Relaxed structures from a DFT study of gaseous GaMe(PH3); name: methyl(phosphine)gallium

They can include metastable forms and fragments. An ion may have rearranged or come apart. Learned potentials proposed many of the starting structures.

The neutral form of GaMe(PH3) (1 C, 1 Ga, 6 H and 1 P atoms, singlet), relaxed in ωB97X-D3(BJ):
9
pbc="F F F"
Ga -0.015 -0.263 -2.1
C 1.48 -0.199 -0.687
H 1.347 -0.936 0.114
H 2.439 -0.415 -1.172
H 1.566 0.788 -0.216
P -1.564 0.236 0.487
H -0.966 1.166 1.365
H -1.39 -0.88 1.334
H -2.896 0.502 0.876

The cation of GaMe(PH3) (1 C, 1 Ga, 6 H and 1 P atoms, charge +1, doublet), relaxed in ωB97X-D3(BJ):
9
pbc="F F F"
Ga 0.109 -0.695 -1.118
C 1.879 -0.125 -0.455
H 2.008 -0.538 0.549
H 2.665 -0.483 -1.117
H 1.884 0.967 -0.413
P -1.766 0.101 0.397
H -1.52 0.888 1.534
H -2.524 -0.96 0.914
H -2.735 0.846 -0.291
